Relaxed structures from a DFT study of Rh on Hf's site in HfO2 (P21/c)

They can include metastable forms and reference structures, such as a clean host or a free molecule. Learned potentials proposed many of the starting structures, and made any amorphous part.

A periodic cell (Hf47O96Rh, charge -2, net moment 1 μB), relaxed in HSE06:
144
Lattice="-4.2489 10.3633 -5.2169 4.2489 10.3633 5.2169 11.0918 -5.1816 -5.2374" pbc="T T T"
O 5.989 6.621 -7.826
O 6.505 3.702 -7.668
O 6.693 9.067 -7.74
O 8.465 0.84 -7.04
O 3.318 6.012 -7.015
O 8.478 11.248 -7.039
Hf 5.141 4.985 -6.797
O 8.451 6.04 -6.848
Hf 5.095 10.135 -6.763
Hf 7.285 2.366 -6.334
Hf 2.199 7.541 -6.316
Hf 7.284 7.516 -6.348
O 9.035 3.404 -6.078
O -1.199 8.618 -6.056
O 9.027 -1.736 -6.04
O 3.905 3.467 -6.016
O 3.911 8.63 -6.037
O 9.023 8.65 -6.046
O 10.805 -3.902 -5.403
O 10.85 1.257 -5.352
O 5.73 1.252 -5.343
O 0.63 6.427 -5.339
O 5.725 6.423 -5.285
O 10.856 6.437 -5.345
O 0.617 11.624 -5.332
O 5.725 11.621 -5.349
O 10.847 11.571 -5.35
O 6.234 3.924 -5.096
O 1.111 9.109 -5.13
O 6.201 9.121 -5.119
Rh -3.045 10.538 -4.455
O 8.042 1.722 -4.41
O 2.922 6.92 -4.409
O 8 6.964 -4.358
O 2.922 12.087 -4.42
O 8.029 12.08 -4.426
O -2.193 12.315 -4.33
Hf 4.658 2.824 -4.15
Hf 9.762 2.808 -4.166
Hf 9.749 7.975 -4.158
Hf 9.806 -2.428 -4.107
Hf -0.461 7.995 -4.14
Hf 4.658 7.987 -4.146
Hf -0.442 13.201 -4.127
Hf 4.647 13.16 -4.147
Hf 9.761 13.176 -4.108
Hf 6.888 0.209 -3.705
Hf 11.99 0.224 -3.718
Hf 1.757 5.404 -3.693
Hf 6.87 5.406 -3.707
Hf 11.969 5.391 -3.729
Hf 1.74 10.568 -3.691
Hf 6.873 10.575 -3.712
Hf 11.985 10.559 -3.724
Hf 6.867 15.762 -3.699
O -1.542 9.566 -3.506
O 8.602 -0.883 -3.426
O 3.484 4.334 -3.423
O 8.601 4.332 -3.449
O 3.482 9.505 -3.428
O 8.592 9.501 -3.428
O 3.482 14.678 -3.433
O 8.551 14.675 -3.436
O 10.411 11.618 -2.757
O 5.312 1.332 -2.729
O 10.413 1.343 -2.744
O 0.184 6.514 -2.723
O 5.302 6.527 -2.709
O 10.408 6.5 -2.742
O 0.203 11.722 -2.717
O 5.308 11.693 -2.738
O 5.282 16.88 -2.736
O 5.792 -1.344 -2.514
O 5.784 3.848 -2.504
O 10.894 3.846 -2.517
O 0.682 3.85 -2.492
O 0.694 9.019 -2.519
O 5.788 9.027 -2.505
O 10.897 8.997 -2.518
O 0.686 14.223 -2.488
O 5.774 14.197 -2.504
O 2.51 0.866 -1.774
O 7.611 0.852 -1.807
O 7.598 6.027 -1.787
O 12.721 6.046 -1.835
O 2.497 6.063 -1.804
O 2.507 11.232 -1.814
O 7.613 11.224 -1.808
O 2.501 16.382 -1.802
Hf -1.008 10.183 -1.582
Hf 4.232 -0.222 -1.53
Hf -0.904 4.954 -1.515
Hf 4.229 4.987 -1.534
Hf 9.332 4.966 -1.541
Hf 9.343 10.142 -1.546
Hf 4.223 10.154 -1.539
Hf -0.905 15.325 -1.518
Hf 4.222 15.319 -1.528
Hf 1.348 2.41 -1.058
Hf 6.437 2.371 -1.097
Hf 11.545 2.378 -1.099
Hf 1.307 7.58 -1.094
Hf 6.441 7.559 -1.091
Hf 11.569 7.55 -1.097
Hf 1.318 12.729 -1.082
Hf 6.461 12.747 -1.088
Hf 1.312 17.9 -1.09
O 8.163 3.44 -0.835
O 3.082 3.476 -0.836
O 13.218 3.486 -0.811
O 3.05 8.648 -0.815
O 8.161 8.631 -0.82
O 3.053 13.809 -0.81
O 9.977 6.441 -0.131
O 4.87 6.45 -0.11
O 4.884 11.618 -0.124
O 0.241 3.943 0.107
O 5.385 3.947 0.097
O 10.447 3.929 0.099
O 0.231 9.106 0.108
O 5.36 9.115 0.103
O 10.469 9.109 0.095
O 0.254 14.263 0.115
O 5.355 14.285 0.115
O 0.17 19.307 0.051
O 2.058 6.938 0.803
O 7.175 6.919 0.809
O 12.279 6.909 0.797
O 2.082 12.066 0.797
O 7.181 12.094 0.815
O 2.07 17.255 0.803
Hf 3.786 7.993 1.076
Hf 8.906 7.99 1.072
Hf 3.795 13.158 1.085
Hf 6.011 5.401 1.524
Hf 6.007 10.582 1.524
O 2.671 4.41 1.771
O 2.611 9.494 1.803
O 7.737 9.507 1.792
O 2.621 14.658 1.804
O 4.452 6.536 2.496
O 4.459 11.696 2.481
O 4.932 9.037 2.705
Hf 3.344 10.127 3.693

A periodic cell (Hf47O96Rh, charge -3), relaxed in HSE06:
144
Lattice="-4.2489 10.3633 -5.2169 4.2489 10.3633 5.2169 11.0918 -5.1816 -5.2374" pbc="T T T"
Hf 8.069 5.29 -8.924
O 6.13 6.526 -7.948
O 6.692 3.83 -7.768
O 6.67 9.031 -7.731
O 8.449 0.825 -7.033
O 3.37 6.039 -7.023
O 8.372 5.958 -6.991
O 8.479 11.237 -7.022
Hf 5.136 4.987 -6.792
Hf 5.095 10.14 -6.768
Hf 7.344 2.39 -6.315
Hf 7.32 7.515 -6.338
Hf 2.177 7.562 -6.315
O 9.024 -1.738 -6.051
O 9.06 3.392 -6.078
O 9.042 8.618 -6.05
O 3.932 3.463 -6.038
O 3.921 8.629 -6.047
O 10.843 -3.904 -5.389
O 10.843 1.24 -5.343
O 5.729 1.254 -5.329
O 0.623 6.418 -5.289
O 5.733 6.439 -5.331
O 0.626 11.634 -5.319
O 5.737 11.623 -5.346
O 10.854 11.623 -5.348
O 10.924 6.528 -5.171
O 6.23 3.934 -5.122
O 1.175 9.086 -5.138
O 6.216 9.118 -5.116
O -1.347 9.808 -4.656
O 8.042 1.727 -4.421
O 2.935 6.906 -4.42
O 8.024 6.933 -4.395
O 2.921 12.075 -4.41
O 8.05 12.092 -4.42
O -2.28 12.251 -4.327
Hf 9.775 2.861 -4.182
Hf -0.441 8.02 -4.189
Hf 9.796 13.188 -4.157
Hf 9.799 -2.414 -4.14
Hf 4.663 2.812 -4.137
Hf 9.79 7.948 -4.145
Hf 4.648 7.997 -4.147
Hf -0.472 13.169 -4.111
Hf 4.633 13.153 -4.137
Hf 6.858 0.217 -3.685
Hf 11.989 0.231 -3.714
Hf 1.747 5.418 -3.673
Hf 6.873 5.407 -3.702
Hf 11.962 5.385 -3.707
Hf 1.688 10.567 -3.678
Hf 6.888 10.578 -3.706
Hf 11.979 10.597 -3.723
Hf 6.864 15.759 -3.678
O 8.599 -0.876 -3.431
O 3.475 4.325 -3.416
O 8.584 4.333 -3.409
O 3.472 9.501 -3.426
O 8.597 9.507 -3.415
O 3.487 14.691 -3.426
O 8.586 14.663 -3.422
O 5.301 1.346 -2.707
O 10.432 1.354 -2.74
O 0.162 6.514 -2.705
O 5.299 6.528 -2.725
O 10.382 6.517 -2.656
O 0.136 11.694 -2.723
O 5.313 11.694 -2.736
O 10.41 11.694 -2.739
O 5.295 16.866 -2.696
O 0.673 8.991 -2.573
O 5.785 -1.33 -2.503
O 0.663 3.854 -2.491
O 5.78 3.857 -2.5
O 5.787 9.028 -2.498
O 10.911 9.025 -2.512
O 0.655 14.176 -2.495
O 5.772 14.203 -2.49
O 10.871 3.872 -2.45
Rh -1.076 10.019 -1.926
O 2.449 0.877 -1.788
O 7.625 0.869 -1.811
O 7.589 6.047 -1.78
O 2.487 6.071 -1.8
O 12.721 6.05 -1.809
O 2.482 11.217 -1.82
O 7.612 11.225 -1.796
O 2.384 16.232 -1.724
Hf -0.905 4.975 -1.52
Hf 4.198 4.977 -1.526
Hf 9.321 4.972 -1.499
Hf 4.205 10.149 -1.542
Hf 9.341 10.145 -1.531
Hf -0.888 15.326 -1.51
Hf 4.189 15.307 -1.503
Hf 4.082 -0.271 -1.407
O 3.273 18.593 -1.196
Hf 1.294 2.402 -1.073
Hf 6.419 2.355 -1.089
Hf 11.549 2.384 -1.093
Hf 1.255 7.615 -1.074
Hf 6.433 7.564 -1.073
Hf 11.547 7.55 -1.075
Hf 1.268 12.666 -1.053
Hf 6.458 12.754 -1.09
Hf 1.364 17.928 -1.121
O 3.046 3.457 -0.811
O 8.144 3.451 -0.802
O 13.264 3.475 -0.813
O 3.043 8.642 -0.815
O 8.156 8.636 -0.788
O 3.055 13.759 -0.823
O 4.877 6.436 -0.116
O 9.965 6.437 -0.07
O 4.894 11.618 -0.134
O 0.229 3.946 0.112
O 5.348 3.929 0.114
O 10.454 3.922 0.131
O 5.348 9.114 0.105
O 10.46 9.104 0.112
O 0.249 14.32 0.116
O 5.355 14.293 0.111
O 0.248 19.458 0.087
O 0.378 8.98 0.287
O 2.1 6.872 0.795
O 12.291 6.898 0.804
O 2.146 12.023 0.802
O 7.171 12.129 0.814
O 7.148 6.931 0.867
O 2.025 17.395 0.856
Hf 3.771 7.996 1.078
Hf 8.877 8.016 1.139
Hf 3.78 13.165 1.069
Hf 5.992 5.371 1.536
Hf 6.003 10.599 1.509
O 2.639 4.362 1.805
O 2.641 9.496 1.825
O 7.743 9.587 1.772
O 2.621 14.707 1.764
O 4.447 6.535 2.497
O 4.439 11.709 2.478
O 4.955 9.042 2.718
Hf 3.369 10.162 3.706

A periodic cell (Hf47O96Rh, charge -3), relaxed in HSE06:
144
Lattice="-4.2489 10.3633 -5.2169 4.2489 10.3633 5.2169 11.0918 -5.1816 -5.2374" pbc="T T T"
O 5.976 6.601 -7.83
O 6.715 9.033 -7.748
O 6.431 3.713 -7.644
O 8.584 6.066 -7.302
O 8.504 0.864 -7.075
O 8.505 11.265 -7.065
O 3.303 6.041 -7.022
Hf 5.095 4.98 -6.779
Hf 5.111 10.108 -6.772
Hf 7.458 2.48 -6.402
Hf 7.331 7.439 -6.446
Hf 2.179 7.56 -6.302
O 9.019 8.624 -6.06
O 8.969 -1.671 -6
O 3.861 3.496 -5.993
O 3.885 8.662 -6.012
O 8.872 3.768 -5.663
O -1.446 8.98 -5.672
O 10.735 -3.8 -5.514
O 5.807 1.3 -5.406
O 10.876 6.4 -5.364
O 0.658 11.641 -5.364
O 10.858 11.576 -5.382
O 10.841 1.273 -5.348
O 0.618 6.447 -5.324
O 5.761 6.432 -5.311
O 5.726 11.611 -5.341
O 6.201 3.936 -5.083
O 1.067 9.09 -5.11
O 6.229 9.085 -5.146
O 8.127 6.754 -4.571
O 8.119 1.676 -4.472
O 8.068 12.038 -4.462
O -2.12 12.13 -4.545
O 2.951 6.886 -4.431
O 2.95 12.048 -4.44
Hf 4.68 2.799 -4.176
Hf 9.749 7.948 -4.174
Hf 4.675 7.977 -4.163
Hf -0.469 13.183 -4.16
Hf 9.827 -2.475 -4.145
Hf 9.766 2.833 -4.073
Hf 4.635 13.169 -4.118
Hf 9.77 13.219 -4.128
Hf -0.519 7.948 -4.05
Rh -2.138 10.25 -3.854
Hf 6.93 0.228 -3.735
Hf 11.982 0.211 -3.724
Hf 1.777 5.387 -3.696
Hf 6.886 5.379 -3.711
Hf 11.994 5.392 -3.719
Hf 11.993 10.546 -3.739
Hf 1.74 10.571 -3.701
Hf 6.884 10.565 -3.734
Hf 6.857 15.774 -3.694
O 8.604 -0.915 -3.402
O 3.475 4.279 -3.407
O 8.556 9.41 -3.417
O 3.467 9.468 -3.414
O 3.436 14.649 -3.375
O 8.5 14.654 -3.412
O 8.506 4.204 -3.232
O 5.331 1.312 -2.759
O 10.402 6.486 -2.759
O 10.439 11.615 -2.828
O 10.435 1.314 -2.719
O 0.228 6.482 -2.699
O 5.333 6.511 -2.737
O -1.932 8.539 -2.75
O 5.325 11.682 -2.744
O 0.28 11.765 -2.725
O 5.279 16.895 -2.733
O 5.771 -1.321 -2.485
O 0.671 3.843 -2.506
O 5.783 3.839 -2.49
O 10.882 3.853 -2.485
O 5.789 9.027 -2.524
O 10.887 8.996 -2.511
O 0.68 9.054 -2.495
O 5.742 14.211 -2.489
O 0.69 14.265 -2.472
O 2.563 0.955 -1.899
O 7.67 6.144 -1.869
O 12.717 6.078 -1.86
O 7.657 11.268 -1.88
O 2.572 16.561 -1.9
O 7.665 0.905 -1.847
O 2.541 6.088 -1.835
O 2.548 11.259 -1.834
Hf 9.379 10.186 -1.558
Hf 4.202 -0.198 -1.489
Hf -0.901 4.937 -1.503
Hf 4.231 4.963 -1.53
Hf 9.329 4.97 -1.5
Hf -0.951 10.088 -1.533
Hf 4.225 10.146 -1.549
Hf -0.906 15.31 -1.525
Hf 4.197 15.353 -1.522
Hf 1.309 2.348 -1.087
Hf 6.462 2.372 -1.105
Hf 11.557 2.365 -1.082
Hf 1.326 7.55 -1.079
Hf 6.46 7.572 -1.103
Hf 11.568 7.557 -1.099
Hf 1.324 12.73 -1.099
Hf 6.462 12.734 -1.108
Hf 1.256 17.945 -1.056
O 3.034 3.532 -0.806
O 13.144 3.552 -0.783
O 3.032 8.671 -0.795
O 8.126 8.739 -0.759
O 3.013 13.877 -0.778
O 8.112 3.517 -0.73
O 4.89 6.457 -0.126
O 9.98 6.467 -0.124
O 4.892 11.625 -0.148
O 0.111 19.35 -0.001
O 0.247 3.946 0.105
O 5.364 3.938 0.11
O 10.428 3.926 0.126
O 0.258 9.051 0.143
O 5.354 9.11 0.09
O 10.456 9.128 0.111
O 0.227 14.24 0.124
O 5.352 14.283 0.115
O 2.153 17.068 0.639
O 7.227 6.862 0.727
O 7.247 11.997 0.726
O 2.095 6.878 0.774
O 12.286 6.887 0.78
O 2.102 12.038 0.764
Hf 3.788 8.006 1.081
Hf 8.903 8.01 1.081
Hf 3.797 13.163 1.08
Hf 6.007 5.429 1.521
Hf 6.014 10.576 1.508
O 2.621 4.32 1.802
O 2.593 9.459 1.834
O 7.649 9.367 1.941
O 2.59 14.592 1.854
O 4.468 11.671 2.433
O 4.438 6.539 2.487
O 4.93 9.049 2.69
Hf 3.362 10.15 3.74

A periodic cell (Hf47O96Rh, charge -4, net moment 1 μB), relaxed in HSE06:
144
Lattice="-4.2489 10.3633 -5.2169 4.2489 10.3633 5.2169 11.0918 -5.1816 -5.2374" pbc="T T T"
O 5.928 6.67 -7.767
O 6.49 3.695 -7.654
O 6.702 9.077 -7.733
O 8.47 0.835 -7.043
O 3.298 6.003 -7.001
O 8.474 11.242 -7.027
Hf 5.142 4.992 -6.793
O 8.424 6.022 -6.784
Hf 5.095 10.136 -6.761
Hf 7.289 2.358 -6.339
Hf 2.19 7.542 -6.31
Hf 7.273 7.523 -6.333
O 9.048 3.39 -6.098
O -1.144 8.569 -6.106
O 9.03 8.64 -6.051
O 9.008 -1.718 -6.035
O 3.908 3.473 -6.025
O 3.911 8.624 -6.032
O 10.699 -3.86 -5.391
O 5.733 1.249 -5.353
O 10.843 1.253 -5.353
O 10.858 6.432 -5.351
O 0.633 6.417 -5.335
O 5.721 6.416 -5.26
O 0.618 11.621 -5.334
O 5.725 11.619 -5.348
O 10.85 11.565 -5.343
O 6.237 3.924 -5.091
O 1.123 9.109 -5.123
O 6.203 9.116 -5.121
Rh -3.11 10.57 -4.549
O 8.043 1.73 -4.411
O 2.917 6.919 -4.396
O 2.92 12.09 -4.413
O 8.025 12.09 -4.42
O 7.988 6.986 -4.329
O -2.209 12.327 -4.286
Hf 4.661 2.823 -4.156
Hf 9.774 2.81 -4.173
Hf 9.757 7.971 -4.157
Hf 9.807 -2.426 -4.098
Hf -0.465 8.01 -4.142
Hf 4.656 7.983 -4.137
Hf -0.458 13.203 -4.122
Hf 4.646 13.164 -4.148
Hf 9.758 13.187 -4.108
Hf 6.89 0.211 -3.711
Hf 11.989 0.226 -3.72
Hf 1.749 5.393 -3.681
Hf 6.871 5.406 -3.699
Hf 11.982 5.385 -3.722
Hf 1.737 10.568 -3.689
Hf 6.872 10.575 -3.713
Hf 11.987 10.562 -3.723
Hf 6.859 15.77 -3.697
O -1.544 9.588 -3.553
O 8.608 4.336 -3.459
O 8.605 -0.868 -3.423
O 3.486 4.327 -3.419
O 3.487 9.512 -3.431
O 8.606 9.515 -3.445
O 3.481 14.684 -3.438
O 8.551 14.694 -3.437
O 10.412 11.62 -2.759
O 5.335 1.336 -2.742
O 10.409 1.344 -2.745
O 0.183 6.515 -2.725
O 5.3 6.525 -2.702
O 10.413 6.496 -2.748
O 0.2 11.72 -2.717
O 5.305 11.699 -2.739
O 5.267 16.883 -2.731
O 5.797 -1.34 -2.512
O 0.681 3.821 -2.488
O 5.791 3.849 -2.501
O 10.899 3.844 -2.521
O 0.696 9.016 -2.522
O 5.802 9.024 -2.515
O 10.912 8.993 -2.525
O 0.682 14.217 -2.482
O 5.768 14.201 -2.506
O 2.622 0.962 -1.913
O 7.612 0.849 -1.8
O 7.598 6.013 -1.779
O 12.722 6.041 -1.829
O 2.493 6.052 -1.795
O 2.504 11.223 -1.806
O 7.612 11.218 -1.816
O 2.483 16.36 -1.791
Hf 9.348 10.132 -1.554
Hf -1.032 10.185 -1.617
Hf 4.224 -0.22 -1.543
Hf -0.888 4.934 -1.513
Hf 4.225 4.974 -1.523
Hf 9.336 4.962 -1.544
Hf 4.231 10.146 -1.541
Hf -0.899 15.329 -1.51
Hf 4.216 15.318 -1.523
Hf 6.434 2.369 -1.096
Hf 11.551 2.383 -1.099
Hf 6.43 7.549 -1.086
Hf 11.571 7.543 -1.097
Hf 1.303 7.579 -1.09
Hf 1.318 12.722 -1.077
Hf 6.463 12.746 -1.1
Hf 1.319 17.921 -1.092
Hf 1.37 2.318 -1.003
O 8.166 3.431 -0.838
O 3.078 3.472 -0.816
O 13.205 3.496 -0.808
O 3.053 8.642 -0.82
O 8.165 8.617 -0.838
O 3.063 13.796 -0.809
O 4.847 6.441 -0.098
O 9.967 6.435 -0.132
O 4.885 11.619 -0.127
O 0.148 19.28 0.031
O 0.238 3.947 0.119
O 5.388 3.942 0.105
O 10.447 3.93 0.102
O 0.238 9.106 0.106
O 5.365 9.115 0.09
O 10.468 9.114 0.094
O 0.264 14.26 0.114
O 5.361 14.28 0.117
O 2.051 6.949 0.811
O 7.165 6.923 0.814
O 12.252 6.934 0.816
O 2.085 12.068 0.805
O 7.2 12.09 0.762
O 2.07 17.27 0.805
Hf 3.793 8 1.079
Hf 8.907 7.987 1.064
Hf 3.808 13.152 1.099
Hf 6 5.403 1.528
Hf 6.023 10.593 1.506
O 2.681 4.43 1.772
O 2.625 9.496 1.813
O 7.749 9.505 1.767
O 2.628 14.66 1.796
O 4.44 6.543 2.512
O 4.467 11.666 2.486
O 4.964 9.039 2.692
Hf 3.388 10.137 3.719

A periodic cell (Hf47O96Rh, charge -5), relaxed in HSE06:
144
Lattice="-4.2489 10.3633 -5.2169 4.2489 10.3633 5.2169 11.0918 -5.1816 -5.2374" pbc="T T T"
O 5.94 6.653 -7.797
O 6.46 3.724 -7.656
O 6.705 9.072 -7.74
O 8.495 0.862 -7.066
O 8.502 11.272 -7.058
O 3.302 6.017 -7.016
Hf 5.127 5 -6.79
O 8.439 6.121 -6.847
Hf 5.097 10.127 -6.772
Hf 7.423 2.455 -6.379
Hf 7.258 7.532 -6.334
Hf 2.175 7.56 -6.315
O -1.098 8.404 -6.243
O 8.977 -1.674 -6.019
O 3.891 3.489 -6.014
O 3.92 8.625 -6.035
O 9.003 8.679 -6.008
O 8.925 3.642 -5.746
O 10.711 -3.806 -5.502
O 5.783 1.301 -5.388
O 0.672 11.649 -5.354
O 10.825 11.568 -5.371
O 10.833 1.267 -5.349
O 0.662 6.387 -5.343
O 5.723 6.435 -5.268
O 10.864 6.428 -5.315
O 5.741 11.625 -5.342
O 6.221 3.953 -5.081
O 1.174 9.077 -5.136
O 6.2 9.136 -5.111
O -2.186 12.187 -4.483
O 8.085 1.692 -4.427
O 2.939 6.908 -4.41
O 2.936 12.059 -4.42
O 8.061 12.088 -4.43
O 7.999 6.958 -4.329
Hf 4.685 2.82 -4.163
Hf -0.517 7.989 -4.176
Hf 9.755 7.958 -4.153
Hf -0.493 13.132 -4.156
Hf 9.825 -2.459 -4.133
Hf 9.769 2.845 -4.097
Hf 4.651 7.993 -4.141
Rh -1.946 10.202 -4.055
Hf 4.633 13.145 -4.138
Hf 9.815 13.228 -4.146
Hf 6.895 0.223 -3.714
Hf 11.985 0.223 -3.722
Hf 1.761 5.403 -3.694
Hf 6.869 5.406 -3.682
Hf 11.971 5.384 -3.726
Hf 1.675 10.547 -3.689
Hf 6.897 10.587 -3.712
Hf 11.992 10.563 -3.749
Hf 6.863 15.771 -3.689
O 8.602 -0.895 -3.413
O 3.492 4.322 -3.423
O 3.475 9.503 -3.429
O 8.6 9.503 -3.42
O 3.48 14.672 -3.45
O 8.541 14.685 -3.439
O 8.554 4.299 -3.305
O -1.884 8.576 -2.852
O 10.442 11.631 -2.806
O 5.332 1.345 -2.745
O 10.432 1.33 -2.718
O 0.212 6.493 -2.719
O 5.309 6.533 -2.704
O 10.391 6.491 -2.726
O 5.329 11.691 -2.738
O 0.265 11.783 -2.665
O 5.268 16.887 -2.735
O 5.788 -1.331 -2.504
O 0.671 3.839 -2.5
O 5.785 3.856 -2.491
O 10.886 3.856 -2.476
O 0.744 9.04 -2.501
O 5.798 9.033 -2.513
O 10.894 8.99 -2.515
O 0.674 14.241 -2.486
O 5.758 14.202 -2.495
O 2.467 16.326 -1.856
O 2.489 0.871 -1.836
O 7.642 0.872 -1.821
O 2.513 6.071 -1.812
O 12.709 6.06 -1.845
O 2.532 11.244 -1.816
O 7.636 11.245 -1.818
O 7.595 6.043 -1.749
Hf -1.079 10.146 -1.706
Hf 4.213 10.153 -1.557
Hf 9.378 10.179 -1.552
Hf -0.896 4.955 -1.516
Hf 4.213 4.965 -1.525
Hf 9.328 4.972 -1.491
Hf -0.902 15.309 -1.522
Hf 4.199 15.33 -1.532
Hf 4.143 -0.246 -1.423
Hf 1.292 2.343 -1.067
Hf 6.444 2.362 -1.102
Hf 11.564 2.379 -1.081
Hf 1.29 7.583 -1.098
Hf 6.446 7.574 -1.084
Hf 11.571 7.552 -1.094
Hf 1.312 12.719 -1.073
Hf 6.464 12.757 -1.09
Hf 1.298 17.907 -1.123
O 8.156 3.447 -0.793
O 3.051 3.48 -0.844
O 13.181 3.543 -0.793
O 3.052 8.647 -0.815
O 8.163 8.664 -0.815
O 3.055 13.81 -0.805
O 4.876 6.442 -0.116
O 9.975 6.463 -0.111
O 4.897 11.615 -0.144
O 0.18 19.341 -0.046
O 5.357 3.922 0.1
O 10.438 3.934 0.123
O 0.245 3.951 0.106
O 5.359 9.112 0.079
O 10.459 9.134 0.1
O 0.253 14.256 0.116
O 5.359 14.266 0.122
O 0.29 9.038 0.173
O 2.118 17.084 0.636
O 2.088 6.889 0.782
O 7.167 6.938 0.819
O 12.273 6.911 0.794
O 2.104 12.037 0.789
O 7.203 12.093 0.785
Hf 3.782 8.003 1.068
Hf 8.895 8.024 1.097
Hf 3.798 13.157 1.082
Hf 5.995 5.384 1.509
Hf 6.021 10.581 1.493
O 2.622 4.327 1.793
O 2.605 9.472 1.822
O 7.747 9.542 1.782
O 2.601 14.612 1.828
O 4.456 11.677 2.44
O 4.432 6.539 2.478
O 4.951 9.045 2.652
Hf 3.383 10.15 3.722
